Relaxed structures from a DFT study of interstitial O in amorphous In-Ga-Zn oxide (In:Ga:Zn = 3:2:1)

They can include metastable forms and reference structures, such as a clean host or a free molecule. Learned potentials proposed many of the starting structures, and made any amorphous part.

A periodic cell (Ga24In36O103Zn12, charge -2), relaxed in r2SCAN:
175
Lattice="13.0751 0 0 0 13.0751 0 0 0 13.0751" pbc="T T T"
O 6.542 3.17 0.02
O 5.302 11.165 0.206
O 11.733 0.387 0.363
In 7.829 7.406 0.413
In 8.14 1.886 0.466
In 12.238 2.366 0.632
Zn 2.382 2.756 0.594
O 1.098 1.208 0.77
Zn 12.569 7.449 0.751
In 7.007 12.134 0.844
In 9.381 4.694 0.898
O 4.177 6.091 0.874
O 1.056 11.589 0.871
O 6.027 8.495 0.962
O 0.444 3.903 1.066
O 10.728 11.144 1.114
In 5.616 4.504 1.333
O 3.188 9.078 1.324
O 3.511 0.01 1.433
O 7.455 5.547 1.39
In 12.595 10.316 1.573
Ga 4.485 7.739 1.663
Ga 9.579 9.689 1.701
O 9.123 0.553 1.75
O 11.163 8.434 1.812
O 6.59 0.885 1.871
O 3.972 3.192 2.016
Ga 1.73 12.982 2.08
Zn 4.715 1.29 2.178
O 7.965 10.856 2.179
O 0.563 6.856 2.273
O 10.9 5.105 2.409
O 8.543 8.134 2.413
In 10.942 12.938 2.353
O 8.64 3.241 2.461
Ga 3.389 10.348 2.73
In 0.001 4.919 2.77
O 11.793 2.147 2.853
In 6.753 9.203 2.986
O 5.15 10.656 3.102
O 12.872 12.642 3.079
In 10.238 7.032 3.203
O 5.333 7.604 3.338
O 1.677 1.327 3.444
Zn 10.372 3.427 3.42
O 2.338 11.695 3.42
In 8.122 1.116 3.478
O 5.635 4.704 3.518
Zn 7.657 4.558 3.621
O 13.067 9.812 3.58
O 10.067 10.156 3.644
O 1.828 4.434 3.663
Ga 3.653 4.157 3.779
In 1.078 7.967 3.848
O 2.868 9.019 3.957
O 4.673 0.654 4.114
Ga 12.981 1.354 4.073
Zn 8.617 11.375 4.08
O 9.928 13.007 4.248
O 8.95 5.818 4.329
Ga 11.441 9.54 4.609
Ga 2.971 1.156 4.685
Ga 5.379 6.315 4.657
O 7.46 2.633 4.798
O 11.547 7.721 4.797
In 0.692 11.567 4.785
In 5.539 11.814 4.784
O 7.35 12.76 4.83
O 7.258 10.004 4.89
O 12.348 5.008 4.966
O 3.739 5.65 5.087
O 3.649 2.844 5.152
O 10.291 2.79 5.255
Zn 1.35 4.272 5.469
O 12.665 0.187 5.606
In 5.589 2.057 5.572
O 0.252 2.6 5.571
Ga 3.037 9.427 5.724
O 1.347 7.408 5.771
Ga 11.759 3.562 6.023
O 6.584 6.259 6.001
O 11.907 10.692 5.971
O 2.262 0.233 6.1
O 4.249 10.861 6.11
Ga 8.672 2.693 6.247
In 10.699 12.628 6.156
In 8.678 6.411 6.311
O 1.547 10.342 6.273
In 12.559 6.592 6.44
Ga 8.108 9.844 6.519
O 4.052 8.213 6.614
O 5.426 0.261 6.747
O 9.117 8.4 6.84
Zn 0.717 1.157 6.944
O 8.6 4.346 6.938
O 9.155 11.36 6.933
In 2.976 6.408 7.015
O 8.87 1.116 7.167
O 1.173 5.125 7.173
O 6.164 3.02 7.304
O 10.59 6.309 7.488
In 3.538 12.407 7.49
In 7.41 12.607 7.534
Zn 6.354 5.006 7.591
O 6.801 10.526 7.636
In 0.049 10.046 7.691
O 11.641 3.773 7.815
In 5.039 9.553 7.875
O 4.497 5.373 8.125
O 12.799 7.95 8.065
O 11.138 13.034 8.191
In 10.552 8.105 8.59
O 0.582 1.789 8.719
In 5.361 1.754 8.723
In 9.714 4.623 8.682
O 7.769 5.98 8.738
In 0.443 3.935 8.81
O 3.593 10.767 8.814
O 0.909 11.732 8.755
O 3.494 0.855 8.896
O 11.401 10.041 8.889
Zn 10.01 11.322 8.928
Ga 9.764 1.059 9.041
O 2.63 7.332 8.972
O 6.289 0.031 9.25
O 5.634 8.058 9.19
O 9.327 2.737 9.546
O 2.452 3.678 9.486
O 8.709 12.625 9.495
In 12.678 0.137 9.722
Ga 4.052 4.528 9.674
Ga 7.308 7.407 9.761
O 8.815 8.533 9.754
Ga 2.125 10.937 9.934
In 0.784 7.317 9.975
Ga 4.097 7.488 10.062
O 5.215 3.197 10.184
O 0.282 5.352 10.305
In 2.379 1.838 10.354
O 1.032 9.434 10.363
O 10.418 4.951 10.554
O 11.568 7.776 10.602
O 10.892 0.906 10.653
Ga 7.192 12.59 10.79
O 4.252 5.864 10.97
O 1.139 0.44 11.115
Zn 10.655 2.987 11.077
In 12.061 9.794 11.093
O 7.117 10.713 11.069
O 10.092 10.705 11.06
Ga 8.626 9.621 11.272
O 3.97 8.733 11.418
O 12.423 11.786 11.494
Ga 10.922 6.323 11.579
O 6.984 7.808 11.55
O 12.559 3.061 11.705
O 2.699 11.232 11.657
O 5.88 0.372 11.909
Zn 5.346 2.28 11.883
O 1.805 7.189 12.049
Ga 0.384 4.634 12.13
In 5.721 9.5 12.133
In 10.399 12.491 12.136
O 3.481 1.718 12.173
O 2.238 4.313 12.381
Ga 3.07 5.927 12.427
O 8.344 13.031 12.368
In 2.153 9.269 12.464
In 3.977 12.672 12.527
Ga 0.43 12.848 12.686
O 12.258 5.913 12.77
O 9.56 6.404 12.836
O 9.948 2.935 13.008
O 0.033 9.164 12.971
O 8.785 9.267 13.064

A periodic cell (Ga24In36O103Zn12, charge -2), relaxed in HSE06:
175
Lattice="13.0751 0 0 0 13.0751 0 0 0 13.0751" pbc="T T T"
O 6.522 3.143 0.052
O 5.322 11.166 0.191
O 11.722 0.392 0.354
In 7.839 7.403 0.4
In 8.133 1.885 0.487
In 12.242 2.358 0.643
Zn 2.409 2.731 0.567
O 1.093 1.22 0.768
Zn 12.572 7.463 0.773
In 7.013 12.126 0.845
In 9.373 4.699 0.915
O 4.189 6.089 0.867
O 1.047 11.613 0.859
O 6.038 8.491 0.954
O 0.374 3.926 1.081
O 10.737 11.142 1.141
In 5.622 4.508 1.337
O 3.198 9.069 1.321
O 3.512 0.036 1.412
O 7.448 5.547 1.351
In 12.603 10.334 1.563
Ga 4.499 7.735 1.65
Ga 9.588 9.675 1.702
O 9.139 0.587 1.777
O 11.155 8.424 1.827
O 6.605 0.862 1.873
O 3.988 3.196 2.021
Ga 1.74 12.981 2.066
Zn 4.732 1.286 2.188
O 7.965 10.845 2.163
O 0.563 6.863 2.299
O 10.885 5.113 2.43
O 8.535 8.125 2.402
In 10.94 12.939 2.353
O 8.633 3.256 2.48
Ga 3.393 10.322 2.733
In 0 4.938 2.783
O 11.79 2.115 2.858
In 6.761 9.196 2.978
O 5.149 10.637 3.103
O 12.862 12.627 3.071
In 10.22 7.033 3.214
O 5.334 7.608 3.329
Zn 10.379 3.406 3.414
O 2.329 11.672 3.39
In 8.123 1.109 3.487
O 1.678 1.292 3.454
O 5.642 4.717 3.51
Zn 7.661 4.56 3.647
O 13.059 9.801 3.561
O 10.05 10.126 3.648
O 1.824 4.422 3.662
Ga 3.65 4.158 3.777
In 1.081 7.973 3.862
O 2.861 9.018 3.973
O 4.68 0.639 4.124
Ga 12.984 1.333 4.073
Zn 8.617 11.364 4.065
O 8.926 5.852 4.35
O 9.942 12.988 4.259
Ga 5.375 6.314 4.643
Ga 11.438 9.523 4.588
Ga 2.984 1.155 4.684
In 0.687 11.544 4.749
O 7.46 2.61 4.813
O 11.532 7.713 4.799
In 5.551 11.802 4.765
O 7.349 12.742 4.788
O 7.257 9.993 4.881
O 12.356 5.003 4.979
O 3.679 2.837 5.129
O 3.737 5.657 5.081
O 10.289 2.796 5.265
Zn 1.33 4.274 5.465
O 12.694 0.152 5.598
In 5.595 2.047 5.582
O 0.238 2.584 5.565
Ga 3.042 9.464 5.728
O 1.323 7.376 5.763
Ga 11.76 3.556 6.028
O 6.57 6.258 5.994
O 11.896 10.668 5.957
O 2.31 0.259 6.123
O 4.255 10.884 6.099
In 10.726 12.579 6.143
O 1.52 10.336 6.246
Ga 8.674 2.695 6.257
In 8.655 6.416 6.332
In 12.545 6.593 6.445
Ga 8.095 9.846 6.514
O 4.017 8.242 6.643
O 5.47 0.263 6.751
Zn 0.738 1.148 6.931
O 8.617 4.349 6.945
O 9.08 8.396 6.865
O 9.142 11.364 6.929
In 2.965 6.42 7.015
O 8.83 1.132 7.197
O 1.189 5.119 7.177
O 6.138 3.034 7.301
O 10.585 6.329 7.494
In 3.599 12.435 7.484
Zn 6.325 5.025 7.592
O 6.781 10.53 7.62
In 7.418 12.601 7.556
In 0.036 10.041 7.676
O 11.666 3.803 7.812
In 5.03 9.557 7.891
O 4.467 5.376 8.13
O 12.801 7.955 8.063
O 11.13 13.038 8.167
In 10.547 8.11 8.599
O 0.584 1.788 8.707
In 5.399 1.773 8.736
In 9.734 4.629 8.675
O 7.756 5.995 8.726
In 0.464 3.939 8.807
O 3.585 10.79 8.793
O 0.876 11.705 8.769
O 3.537 0.872 8.885
O 11.396 10.035 8.879
Zn 10.016 11.329 8.923
Ga 9.759 1.061 9.03
O 2.622 7.33 8.981
O 5.622 8.063 9.197
O 6.313 0.051 9.26
O 9.36 2.747 9.535
O 2.449 3.663 9.52
O 8.715 12.625 9.508
In 12.672 0.142 9.708
Ga 4.042 4.525 9.677
Ga 7.305 7.416 9.758
O 8.817 8.531 9.766
Ga 2.121 10.929 9.925
In 0.783 7.312 9.979
Ga 4.086 7.487 10.072
O 5.226 3.211 10.183
In 2.389 1.806 10.327
O 0.295 5.346 10.305
O 1.04 9.425 10.377
O 10.406 4.981 10.543
O 10.894 0.894 10.632
O 11.566 7.792 10.601
Ga 7.198 12.585 10.803
O 4.232 5.86 10.971
O 1.112 0.464 11.106
Zn 10.631 3.008 11.089
In 12.076 9.801 11.088
O 7.13 10.71 11.079
O 10.108 10.705 11.069
Ga 8.642 9.625 11.277
O 3.984 8.751 11.412
O 6.984 7.806 11.548
O 12.421 11.789 11.489
Ga 10.917 6.338 11.58
O 2.706 11.24 11.642
O 12.518 3.077 11.736
O 5.883 0.365 11.906
Zn 5.352 2.275 11.876
O 1.829 7.201 12.038
O 3.483 1.699 12.142
Ga 0.36 4.637 12.144
In 5.734 9.493 12.134
In 10.403 12.503 12.113
O 2.209 4.323 12.425
Ga 3.064 5.921 12.434
O 8.35 13.025 12.39
In 2.164 9.268 12.453
In 3.992 12.663 12.524
O 12.273 5.958 12.747
Ga 0.418 12.861 12.677
O 9.565 6.393 12.844
O 9.9 2.949 13.011
O 0.049 9.178 12.981
O 8.804 9.251 13.059
